Relaxed structures from a DFT study of an O vacancy holding one H in amorphous In-Ga-Zn oxide (In:Ga:Zn = 3:1:2)

They can include metastable forms and reference structures, such as a clean host or a free molecule. Learned potentials proposed many of the starting structures, and made any amorphous part.

A periodic cell (Ga12HIn36O95Zn24, charge +1), relaxed in r2SCAN:
168
Lattice="12.8884 0 0 0 12.8884 0 0 0 12.8884" pbc="T T T"
In 10.57 1.954 0.021
O 3.385 5.812 0.034
Ga 4.208 7.406 0.006
Zn 3.476 1.123 0.093
In 9.141 5.408 0.109
O 9.802 10.461 0.119
In 0.648 12.302 0.191
O 9.002 0.511 0.351
O 10.575 7.009 0.376
O 12.703 9.874 0.442
O 4.345 2.852 0.521
In 6.452 3.005 0.565
H 8.362 2.782 0.982
O 4.817 10.454 1.112
O 1.954 1.048 1.233
O 0.49 7.202 1.167
O 0.229 4.513 1.368
O 8 7.591 1.392
Zn 11.194 10.808 1.386
In 6.434 9.119 1.457
Ga 5.686 12.26 1.453
In 0.316 2.427 1.564
In 1.4 9.063 1.645
O 7.386 11.423 1.614
Zn 6.509 6.008 1.71
O 5.081 7.39 1.679
O 12.335 12.428 1.888
Ga 8.356 1.42 2.013
In 11.765 6.041 2.01
O 2.1 11.029 2.016
O 6.514 1.131 2.083
O 11.103 2.241 2.163
O 9.771 5.171 2.165
O 6.047 4.18 2.31
Zn 4.188 3.593 2.419
O 3.007 5.041 2.756
Zn 2.901 0.959 2.947
O 4.558 12.419 2.956
In 3.967 10.374 3.134
O 9.167 0.333 3.243
In 9.039 6.979 3.25
O 2.816 8.535 3.151
O 10.483 10.887 3.189
Zn 11.085 0.466 3.304
O 11.043 7.557 3.302
O 6.071 9.732 3.413
O 1.106 2.52 3.476
O 8.341 2.906 3.505
In 8.421 11.081 3.454
In 0.711 11.719 3.498
In 3.824 6.722 3.595
O 0.205 9.669 3.624
O 7.107 6.324 3.716
O 4.132 2.207 3.847
In 10.289 3.732 3.75
In 1.293 4.612 3.834
O 12.114 4.928 3.925
In 5.713 0.783 4.132
O 8.735 9.006 4.223
In 6.889 4.185 4.307
O 2.184 0.006 4.46
In 11.054 9.375 4.465
O 1.745 6.576 4.719
O 12.36 0.088 4.786
In 6.723 8.344 4.778
O 7.369 12.253 4.832
Zn 8.501 1.345 4.881
O 9.744 5.62 5.041
Zn 11.546 6.419 5.039
In 1.512 8.747 4.989
O 5.036 4.672 5.102
O 10.223 2.15 5.245
O 3.525 10.241 5.213
O 4.779 7.456 5.32
In 0.933 1.759 5.393
O 6.703 2.029 5.541
Zn 3.771 3.277 5.553
O 1.94 3.892 5.76
O 12.03 8.046 5.879
O 1.079 10.585 6.233
In 2.941 11.966 6.233
O 5.172 12.704 6.329
O 7.275 7.221 6.427
Ga 6.666 11.547 6.404
Zn 4.219 8.947 6.488
O 6.396 9.756 6.453
O 10.812 10.501 6.493
Zn 8.836 6.109 6.635
O 12.517 2.829 6.749
O 7.473 4.58 6.689
In 5.669 5.832 6.739
In 2.081 5.974 6.698
In 12.517 12.023 6.74
O 2.23 8.142 6.924
O 1.457 0.516 6.994
Ga 5.684 1.522 7.04
Ga 10.813 2.178 6.955
O 3.995 2.155 7.161
Zn 10.926 8.628 7.379
Zn 9.693 11.752 7.473
O 11.058 0.449 7.655
O 3.844 5.582 7.692
O 7.819 12.04 7.749
O 0.519 5.513 7.994
In 1.028 9.438 8.043
O 9.673 3.054 8.082
Ga 7.901 3.57 8.148
O 9.369 7.613 8.107
In 7.115 8.472 8.067
Ga 0.389 3.692 8.175
O 4.654 9.002 8.407
O 3.203 11.83 8.371
O 6.604 2.246 8.496
In 2.748 1.166 8.628
O 12.843 11.207 8.735
O 6.203 6.642 8.847
O 12.251 8.484 8.884
O 2.005 3.204 9.042
Zn 4.356 7.215 9.177
Ga 3.807 10.375 9.307
Zn 3.2 4.719 9.37
Zn 12.665 6.539 9.452
O 10.031 11.555 9.462
O 12.179 3.128 9.593
Zn 8.067 11.312 9.596
O 7.576 9.476 9.729
In 11.537 0.33 9.789
O 0.93 0.749 9.833
O 8.089 4.407 9.778
O 10.912 5.771 9.793
Ga 9.756 7.153 9.883
O 2.121 9.69 9.855
O 4.413 1.134 10.071
Ga 5.646 2.51 10.115
In 10.208 3.787 10.077
O 2.878 6.519 10.056
In 11.463 10.222 10.109
Zn 1.293 11.706 10.239
O 4.932 4.208 10.429
In 6.672 5.754 10.75
O 10.111 1.563 10.76
O 4.791 10.691 10.821
In 0.784 2.509 10.911
Zn 2.138 8.031 10.943
O 10.55 8.569 10.974
Zn 6.161 9.255 11.028
Zn 5.442 12.566 11.004
O 7.481 12.214 11.227
Zn 8.318 1.092 11.292
O 8.521 6.835 11.251
O 0.492 6.913 11.28
O 12.287 11.809 11.283
O 6.784 2.192 11.521
O 5.444 7.499 11.515
O 2.302 11.983 11.909
O 1.904 3.78 11.959
Zn 3.827 4.155 12.077
O 10.253 3.889 12.195
In 12.133 8.08 12.44
O 7.312 9.724 12.521
Zn 3.565 10.671 12.54
O 12.617 1.579 12.565
In 9.024 8.503 12.589
O 2.844 8.708 12.707
O 4.976 0.024 12.815
O 7.054 5.044 12.798
Ga 8.288 11.503 12.836
In 1.351 5.6 12.861

A periodic cell (Ga12HIn36O95Zn24, charge +1), relaxed in HSE06:
168
Lattice="12.8884 0 0 0 12.8884 0 0 0 12.8884" pbc="T T T"
In 10.59 1.957 0.025
Zn 3.492 1.167 0.133
In 9.159 5.403 0.1
O 3.349 5.814 0.068
O 9.781 10.446 0.121
In 0.621 12.374 0.169
O 9.025 0.516 0.367
O 10.562 7.01 0.362
O 12.687 9.84 0.439
O 4.371 2.877 0.533
In 6.472 3.025 0.566
H 8.358 2.777 0.999
O 0.49 7.195 1.146
O 4.814 10.456 1.118
O 1.956 1.082 1.263
O 0.164 4.509 1.254
O 7.992 7.605 1.39
Zn 11.196 10.79 1.369
In 6.413 9.109 1.454
Ga 5.679 12.248 1.466
In 0.326 2.465 1.584
In 1.389 9.064 1.627
O 7.385 11.423 1.618
Zn 6.518 6.026 1.693
O 5.065 7.383 1.667
O 12.341 12.41 1.875
Ga 8.351 1.388 2.009
In 11.777 6.045 1.992
O 2.105 11.008 2.04
O 6.516 1.119 2.099
O 11.118 2.241 2.157
O 9.786 5.184 2.152
O 6.055 4.198 2.299
Zn 4.206 3.595 2.449
O 3.016 5.03 2.831
Zn 2.931 0.92 2.965
O 4.562 12.407 2.972
O 2.783 8.539 3.143
In 3.954 10.364 3.134
In 9.047 6.993 3.225
O 10.474 10.882 3.175
O 9.161 0.353 3.283
Zn 11.089 0.469 3.288
O 11.04 7.568 3.273
O 6.016 9.667 3.401
In 8.43 11.079 3.448
O 1.072 2.558 3.51
O 8.352 2.946 3.512
In 0.707 11.715 3.482
In 3.796 6.76 3.569
O 0.201 9.681 3.641
In 10.301 3.758 3.739
O 7.132 6.329 3.705
O 4.15 2.185 3.857
In 1.313 4.621 3.917
O 12.139 4.948 3.885
In 5.734 0.759 4.143
O 8.717 9.007 4.199
In 6.906 4.219 4.271
In 11.054 9.38 4.445
O 2.164 12.882 4.463
O 1.735 6.595 4.745
O 12.36 0.078 4.78
In 6.72 8.324 4.77
O 7.316 12.178 4.793
Zn 8.526 1.417 4.883
O 9.755 5.629 5.021
Zn 11.546 6.435 5.003
In 1.509 8.765 4.994
O 5.105 4.608 5.159
O 3.499 10.235 5.208
O 10.251 2.205 5.251
O 4.772 7.425 5.297
In 0.915 1.731 5.388
O 6.734 1.962 5.562
Zn 3.79 3.25 5.573
O 1.974 3.912 5.803
O 11.998 8.061 5.857
In 2.929 11.957 6.235
O 1.072 10.59 6.251
O 5.17 12.674 6.345
O 7.265 7.209 6.421
Ga 6.655 11.512 6.387
Zn 4.224 8.932 6.469
O 6.383 9.721 6.45
O 10.811 10.518 6.473
Zn 8.836 6.099 6.62
O 7.502 4.581 6.734
In 2.106 6.003 6.711
In 12.51 12.018 6.735
O 12.541 2.825 6.758
In 5.692 5.808 6.752
O 2.21 8.159 6.923
O 1.463 0.515 6.986
Ga 10.832 2.195 6.963
Ga 5.707 1.483 7.057
O 4.022 2.122 7.175
Zn 10.915 8.648 7.362
Zn 9.693 11.762 7.465
O 11.067 0.457 7.651
O 3.863 5.615 7.701
O 7.813 12.01 7.724
O 0.55 5.523 7.995
In 1.019 9.451 8.045
O 9.687 3.041 8.104
O 9.361 7.632 8.108
In 7.118 8.455 8.06
Ga 7.914 3.557 8.176
Ga 0.422 3.703 8.166
O 4.628 9.005 8.4
O 3.193 11.833 8.368
O 6.615 2.235 8.509
In 2.752 1.164 8.624
O 12.824 11.215 8.735
O 6.216 6.643 8.856
O 12.241 8.502 8.868
O 2.023 3.196 9.03
Zn 4.36 7.214 9.164
Ga 3.796 10.377 9.302
Zn 3.216 4.719 9.374
Zn 12.643 6.544 9.432
O 10.028 11.546 9.45
O 12.205 3.192 9.601
Zn 8.06 11.307 9.586
O 7.539 9.48 9.709
In 11.525 0.307 9.782
O 0.917 0.761 9.831
O 8.098 4.393 9.802
O 10.893 5.784 9.784
O 2.109 9.696 9.843
Ga 9.75 7.172 9.879
O 4.421 1.134 10.069
Ga 5.654 2.504 10.127
In 10.225 3.795 10.079
O 2.908 6.514 10.092
In 11.455 10.223 10.102
Zn 1.277 11.713 10.242
O 4.947 4.202 10.443
In 6.687 5.757 10.75
O 10.14 1.551 10.771
O 4.772 10.693 10.818
In 0.778 2.516 10.899
Zn 2.133 8.037 10.933
O 10.552 8.579 10.972
Zn 6.146 9.252 11.029
Zn 5.43 12.567 11.028
O 8.522 6.848 11.246
O 7.489 12.211 11.234
Zn 8.333 1.09 11.316
O 0.48 6.927 11.264
O 12.267 11.808 11.277
O 6.784 2.18 11.538
O 5.451 7.485 11.533
O 1.914 3.788 11.912
O 2.26 11.975 11.926
Zn 3.83 4.177 12.091
O 10.226 3.869 12.187
In 12.121 8.067 12.435
O 7.299 9.713 12.529
Zn 3.549 10.679 12.548
O 12.637 1.593 12.58
In 9.012 8.498 12.588
O 2.841 8.705 12.703
O 4.949 0.013 12.838
O 7.082 5.049 12.795
In 1.327 5.597 12.808
Ga 8.273 11.481 12.835
Ga 4.19 7.394 12.884

A periodic cell (Ga12HIn36O95Zn24, net moment 1 μB), relaxed in r2SCAN:
168
Lattice="12.8884 0 0 0 12.8884 0 0 0 12.8884" pbc="T T T"
O 9.832 10.143 0.018
O 8.136 1.778 0.073
O 3.371 5.786 0.098
In 0.612 12.321 0.139
Zn 3.573 1.299 0.17
In 9.162 5.128 0.293
O 10.552 6.87 0.294
O 12.678 9.936 0.415
O 9.718 12.716 0.473
O 4.593 2.921 0.556
In 6.717 3.094 0.955
O 0.493 7.236 1.121
O 4.84 10.489 1.083
O 1.987 1.127 1.171
Zn 11.025 11.084 1.232
H 8.47 3.725 1.355
O 0.289 4.532 1.396
O 7.973 7.575 1.44
In 6.397 9.069 1.418
Ga 5.637 12.282 1.383
In 0.252 2.422 1.529
O 7.469 11.665 1.457
Ga 8.315 0.585 1.598
In 1.348 9.12 1.628
Zn 6.528 6.079 1.72
O 5.035 7.423 1.679
O 12.376 12.511 1.887
In 11.825 6.097 2.019
O 2.13 11.06 1.983
O 6.559 1.152 2.127
O 11.089 2.281 2.151
O 9.906 5.295 2.307
Zn 4.204 3.638 2.425
O 5.996 4.357 2.473
O 3.016 5.06 2.779
Zn 2.858 1.038 2.935
O 4.543 12.454 2.899
O 2.783 8.587 3.143
In 3.954 10.421 3.117
O 10.372 10.896 3.077
O 9.105 0.38 3.239
Zn 11.036 0.569 3.332
In 9.086 7.028 3.33
O 11.098 7.641 3.283
O 6.221 9.814 3.345
O 1.099 2.498 3.445
In 8.335 10.996 3.48
In 0.721 11.776 3.45
In 3.781 6.769 3.587
O 0.205 9.74 3.586
O 8.35 3.231 3.704
O 4.133 2.235 3.833
In 10.337 3.777 3.756
In 1.295 4.598 3.797
O 7.119 6.454 3.77
O 12.151 4.972 3.967
In 5.727 0.802 4.085
O 8.766 9.004 4.33
O 2.196 0.032 4.44
In 6.88 4.371 4.446
In 11.065 9.463 4.389
Zn 8.469 1.548 4.694
O 1.728 6.585 4.701
O 12.358 0.091 4.77
In 6.702 8.367 4.791
O 7.253 12.198 4.76
Zn 11.605 6.498 5.041
In 1.434 8.741 4.974
O 9.798 5.783 5.129
O 10.306 2.103 5.162
O 5.005 4.705 5.237
O 3.6 10.288 5.192
O 4.758 7.495 5.285
In 0.918 1.768 5.379
O 6.683 2.017 5.524
Zn 3.764 3.266 5.548
O 1.936 3.895 5.735
O 12.131 8.145 5.833
O 1.111 10.596 6.208
In 2.945 11.975 6.216
O 5.125 12.693 6.343
O 10.823 10.537 6.421
Ga 6.622 11.553 6.366
O 7.2 7.242 6.473
Zn 4.177 8.946 6.48
O 6.353 9.765 6.455
In 2.074 5.961 6.675
Zn 8.828 6.204 6.679
In 12.53 12.027 6.718
O 12.52 2.828 6.751
O 7.479 4.65 6.777
Ga 10.811 2.166 6.901
In 5.633 5.855 6.856
O 2.234 8.143 6.89
O 1.452 0.515 6.974
Ga 5.656 1.504 6.992
O 3.974 2.154 7.162
Zn 10.932 8.672 7.302
Zn 9.685 11.77 7.401
O 11.055 0.447 7.631
O 7.813 12.059 7.677
O 3.788 5.636 7.776
O 9.691 3.055 8.037
O 0.541 5.506 8.013
In 1.016 9.423 8.004
Ga 7.92 3.531 8.138
O 9.357 7.711 8.056
In 7.061 8.502 8.088
Ga 0.375 3.685 8.189
O 6.618 2.205 8.416
O 4.631 8.969 8.417
O 3.168 11.807 8.374
In 2.724 1.158 8.62
O 12.829 11.176 8.699
O 12.236 8.467 8.817
O 6.183 6.635 8.9
O 1.994 3.192 9.047
Zn 4.331 7.215 9.273
Ga 3.772 10.35 9.304
Zn 3.168 4.699 9.426
Zn 12.607 6.54 9.433
O 10.007 11.524 9.392
Zn 8.039 11.367 9.517
O 12.181 3.102 9.606
O 10.844 5.725 9.601
O 7.5 9.555 9.717
In 11.469 0.332 9.775
O 0.924 0.737 9.822
Ga 9.754 7.152 9.802
O 2.098 9.633 9.824
O 8.016 4.17 9.878
O 4.438 1.11 10.028
Ga 5.715 2.446 10.063
In 10.211 3.755 10.082
In 11.427 10.192 10.071
O 2.909 6.464 10.217
Zn 1.245 11.688 10.196
O 4.974 4.123 10.433
O 9.991 1.538 10.692
In 6.672 5.709 10.765
O 4.747 10.676 10.825
In 0.784 2.484 10.933
Zn 2.062 8.022 10.947
O 10.567 8.498 10.897
Zn 6.128 9.252 11.028
Zn 5.391 12.523 10.964
Zn 8.106 1.197 11.102
O 8.466 6.831 11.088
O 12.222 11.806 11.229
O 7.505 12.226 11.206
O 0.417 6.917 11.271
O 5.411 7.516 11.526
O 2.233 11.89 11.865
O 1.976 3.74 11.953
Zn 3.926 4.17 12.128
O 10.425 3.853 12.175
O 12.57 1.551 12.535
In 12.054 8.126 12.464
O 7.302 9.675 12.523
Zn 3.5 10.639 12.548
In 8.963 8.277 12.554
O 2.813 8.701 12.705
Ga 8.421 11.311 12.654
O 4.988 0.118 12.754
O 6.988 5.096 12.778
In 1.337 5.586 12.798
In 10.441 1.851 12.879
Ga 4.161 7.39 12.882

A periodic cell (Ga12HIn36O95Zn24, net moment 1 μB), relaxed in HSE06:
168
Lattice="12.8884 0 0 0 12.8884 0 0 0 12.8884" pbc="T T T"
O 9.798 10.128 0.008
O 8.152 1.786 0.089
O 3.34 5.79 0.114
In 0.592 12.369 0.126
Zn 3.581 1.323 0.191
In 9.183 5.078 0.333
O 10.522 6.848 0.279
O 12.642 9.89 0.414
O 9.709 12.713 0.473
O 4.606 2.939 0.563
In 6.723 3.094 0.953
O 0.484 7.229 1.112
O 4.826 10.488 1.102
O 1.993 1.157 1.202
Zn 11.018 11.041 1.22
O 0.266 4.534 1.342
H 8.464 3.714 1.403
O 7.965 7.588 1.445
In 6.372 9.058 1.412
Ga 5.631 12.273 1.39
In 0.268 2.451 1.544
O 7.461 11.67 1.458
Ga 8.317 0.581 1.605
In 1.321 9.126 1.617
Zn 6.535 6.088 1.707
O 5.019 7.418 1.667
O 12.373 12.477 1.872
In 11.838 6.093 2.016
O 2.121 11.048 1.992
O 6.561 1.155 2.123
O 11.111 2.276 2.145
O 9.931 5.295 2.32
Zn 4.224 3.65 2.451
O 6.014 4.363 2.466
O 3.024 5.058 2.838
O 4.552 12.453 2.91
Zn 2.879 1.019 2.957
O 2.738 8.607 3.144
In 3.934 10.428 3.119
O 10.329 10.882 3.061
O 9.1 0.397 3.248
Zn 11.033 0.552 3.303
In 9.095 7.032 3.321
O 11.096 7.646 3.257
O 6.225 9.783 3.334
In 0.717 11.774 3.438
O 1.079 2.525 3.475
In 8.305 10.96 3.471
In 3.738 6.815 3.554
O 0.183 9.758 3.59
O 8.372 3.269 3.75
O 4.149 2.227 3.841
In 10.356 3.786 3.766
O 7.14 6.457 3.762
In 1.311 4.6 3.858
O 12.169 4.978 3.948
In 5.752 0.799 4.074
O 8.762 8.988 4.329
O 2.178 0.019 4.44
In 6.897 4.409 4.428
In 11.046 9.466 4.366
Zn 8.498 1.576 4.705
O 1.708 6.596 4.715
O 7.22 12.15 4.73
O 12.357 0.082 4.761
In 6.694 8.343 4.786
Zn 11.603 6.508 5.015
In 1.379 8.737 4.977
O 9.805 5.806 5.123
O 10.33 2.137 5.182
O 4.746 7.487 5.234
O 3.615 10.311 5.185
O 5.075 4.649 5.304
In 0.897 1.744 5.374
O 6.708 1.952 5.535
Zn 3.78 3.251 5.569
O 1.963 3.916 5.766
O 12.119 8.162 5.8
O 1.114 10.594 6.213
In 2.948 11.974 6.216
Zn 4.165 8.928 6.447
O 6.361 9.741 6.442
O 10.831 10.55 6.395
Ga 6.619 11.529 6.352
O 5.13 12.664 6.38
O 7.173 7.224 6.475
In 2.094 5.985 6.679
Zn 8.829 6.212 6.679
In 12.534 12.017 6.707
O 12.543 2.82 6.765
O 7.52 4.65 6.823
Ga 10.831 2.172 6.918
In 5.666 5.808 6.901
O 2.216 8.157 6.873
O 1.46 0.512 6.961
Ga 5.677 1.472 7.002
O 3.996 2.123 7.171
Zn 10.937 8.693 7.282
Zn 9.696 11.774 7.39
O 11.075 0.444 7.629
O 7.821 12.038 7.65
O 3.799 5.66 7.776
O 0.564 5.521 8.005
O 9.358 7.736 8.04
In 1.025 9.439 8.005
O 9.71 3.03 8.072
In 7.044 8.494 8.075
Ga 7.944 3.519 8.17
Ga 0.404 3.703 8.182
O 6.621 2.211 8.425
O 4.608 8.973 8.398
O 3.145 11.806 8.376
In 2.721 1.16 8.61
O 12.823 11.182 8.692
O 12.243 8.482 8.793
O 6.185 6.63 8.911
O 2.01 3.189 9.034
Zn 4.332 7.22 9.266
Ga 3.767 10.351 9.296
Zn 3.17 4.711 9.427
Zn 12.588 6.543 9.418
O 10.016 11.504 9.379
Zn 8.043 11.361 9.501
O 12.212 3.191 9.621
O 10.82 5.748 9.602
O 7.45 9.57 9.683
In 11.465 0.295 9.765
O 0.906 0.756 9.814
Ga 9.745 7.186 9.787
O 2.092 9.639 9.816
O 8.044 4.175 9.898
O 4.427 1.111 10.025
Ga 5.69 2.451 10.051
In 10.232 3.772 10.093
In 11.439 10.186 10.063
O 2.917 6.475 10.228
Zn 1.246 11.703 10.192
O 4.98 4.129 10.443
O 10.04 1.523 10.702
In 6.699 5.714 10.767
O 4.729 10.679 10.822
In 0.775 2.493 10.923
Zn 2.051 8.027 10.945
O 10.591 8.504 10.891
O 8.428 6.918 11.036
Zn 6.12 9.249 11.027
Zn 5.383 12.525 10.978
Zn 8.152 1.179 11.128
O 12.221 11.796 11.22
O 7.513 12.221 11.202
O 0.408 6.916 11.266
O 5.406 7.508 11.537
O 1.974 3.749 11.919
O 2.2 11.893 11.883
Zn 3.921 4.183 12.137
O 10.417 3.826 12.179
O 12.595 1.56 12.55
In 12.032 8.091 12.464
O 7.279 9.669 12.534
In 8.943 8.265 12.56
Zn 3.485 10.643 12.552
O 2.803 8.702 12.706
Ga 8.401 11.302 12.66
O 4.964 0.103 12.77
O 7.038 5.101 12.771
In 1.321 5.583 12.768
In 10.464 1.832 12.886
Ga 4.142 7.385 12.87

A periodic cell (Ga12HIn36O95Zn24, charge -1), relaxed in r2SCAN:
168
Lattice="12.8884 0 0 0 12.8884 0 0 0 12.8884" pbc="T T T"
In 10.549 1.896 0.071
Zn 3.512 1.246 0.151
In 9.461 5.327 0.197
O 9.798 10.415 0.165
In 0.638 12.332 0.176
O 8.974 0.444 0.29
In 6.573 3.085 0.499
O 10.639 7.044 0.46
O 12.705 9.832 0.457
O 4.419 2.872 0.569
H 7.889 5.08 0.786
O 4.807 10.437 1.13
O 1.959 1.016 1.238
O 0.558 7.182 1.17
Zn 11.211 10.778 1.4
O 0.274 4.505 1.461
Zn 6.525 6.009 1.54
O 8.019 7.688 1.472
In 6.455 9.157 1.498
Ga 5.655 12.254 1.503
In 0.345 2.414 1.55
O 5.111 7.403 1.59
In 1.459 9.052 1.613
O 7.364 11.353 1.621
Ga 8.261 1.518 1.922
O 12.339 12.406 1.879
O 2.105 11.002 2.05
O 6.48 1.003 2.213
O 11.176 2.236 2.202
In 11.922 6.111 2.172
O 6.094 4.236 2.311
O 10.019 5.197 2.298
Zn 4.268 3.575 2.452
O 3.038 5.054 2.666
Zn 2.879 0.991 2.985
O 4.498 12.386 3.004
O 9.139 0.384 3.136
O 2.852 8.476 3.146
In 3.957 10.342 3.154
O 10.538 10.925 3.231
Zn 11.063 0.461 3.302
In 9.087 6.982 3.257
O 11.077 7.59 3.401
In 8.47 11.138 3.434
O 1.151 2.48 3.46
O 8.376 2.975 3.49
O 6.023 9.71 3.458
In 0.697 11.706 3.498
O 7.159 6.372 3.739
In 3.876 6.654 3.663
O 0.227 9.649 3.663
In 10.369 3.719 3.796
In 1.381 4.57 3.843
O 4.113 2.229 3.896
O 12.219 4.939 4.052
In 5.661 0.767 4.171
O 8.762 9.053 4.236
In 6.92 4.247 4.276
In 11.075 9.398 4.528
O 2.166 12.879 4.481
O 12.348 0.072 4.792
Zn 8.472 1.349 4.798
O 1.838 6.535 4.762
In 6.77 8.343 4.786
O 7.439 12.26 4.861
O 5.03 4.752 4.999
In 1.576 8.739 4.987
O 9.792 5.602 5.12
O 10.209 2.102 5.233
Zn 11.58 6.4 5.161
O 3.492 10.205 5.234
In 0.949 1.76 5.398
O 4.806 7.476 5.369
O 6.693 2.034 5.531
Zn 3.797 3.394 5.684
O 1.901 3.809 5.768
O 12.059 8.047 5.956
In 2.919 11.949 6.238
O 1.069 10.57 6.263
O 5.183 12.665 6.307
Ga 6.7 11.538 6.397
O 7.29 7.222 6.454
Zn 4.251 8.963 6.529
O 6.41 9.753 6.46
O 10.809 10.478 6.532
O 12.481 2.787 6.742
O 7.439 4.583 6.706
In 5.643 5.849 6.74
Zn 8.83 6.09 6.669
In 2.07 6.005 6.786
In 12.52 12.018 6.758
Ga 10.786 2.132 6.945
O 2.254 8.145 6.93
O 1.424 0.5 7.008
Ga 5.679 1.494 7.016
O 3.976 2.081 7.145
Zn 10.917 8.601 7.43
O 3.826 5.194 7.462
Zn 9.69 11.739 7.494
O 11.042 0.421 7.674
O 7.818 12.037 7.766
O 0.408 5.492 7.927
O 9.661 3.034 8.065
Ga 7.886 3.537 8.135
Ga 0.362 3.666 8.148
In 7.099 8.47 8.08
In 1.017 9.403 8.057
O 9.363 7.584 8.15
O 4.695 9.049 8.44
O 3.176 11.823 8.36
O 6.601 2.207 8.462
In 2.708 1.151 8.635
O 6.145 6.623 8.828
O 12.824 11.175 8.756
O 12.248 8.459 8.932
O 1.963 3.198 9.03
Zn 3.227 4.711 9.278
Ga 3.786 10.396 9.328
Zn 4.426 7.349 9.439
Zn 12.653 6.498 9.453
O 10.02 11.537 9.482
O 12.182 3.11 9.592
O 2.724 6.597 9.62
Zn 8.053 11.317 9.604
O 7.61 9.463 9.729
In 11.524 0.328 9.82
O 8.102 4.377 9.768
O 10.895 5.744 9.836
O 0.896 0.739 9.855
Ga 9.722 7.114 9.929
O 2.125 9.651 9.851
O 4.36 1.101 10.047
Ga 5.576 2.486 10.043
In 10.215 3.741 10.075
In 11.436 10.198 10.143
O 4.846 4.16 10.247
Zn 1.255 11.675 10.235
In 6.653 5.696 10.694
O 10.079 1.56 10.754
O 4.778 10.757 10.819
In 0.805 2.526 10.923
Zn 2.152 7.927 10.921
O 10.537 8.523 11.006
Zn 6.168 9.366 11.017
Zn 5.438 12.631 11.047
O 7.442 12.178 11.231
Zn 8.284 1.068 11.3
O 0.499 6.827 11.284
O 8.492 6.766 11.3
O 5.283 7.648 11.321
O 12.238 11.792 11.304
O 6.718 2.132 11.429
O 2.244 11.927 11.882
O 1.997 3.657 12.067
O 10.506 3.849 12.187
Zn 4.089 4.3 12.156
In 12.18 8.046 12.436
O 7.32 9.691 12.513
Zn 3.578 10.73 12.549
O 12.606 1.547 12.563
O 6.035 5.039 12.551
O 3.268 5.99 12.557
In 9.025 8.452 12.633
O 2.817 8.758 12.671
Ga 8.284 11.464 12.841
In 1.348 5.493 12.88
Ga 4.214 7.485 12.855
O 4.881 12.856 12.859
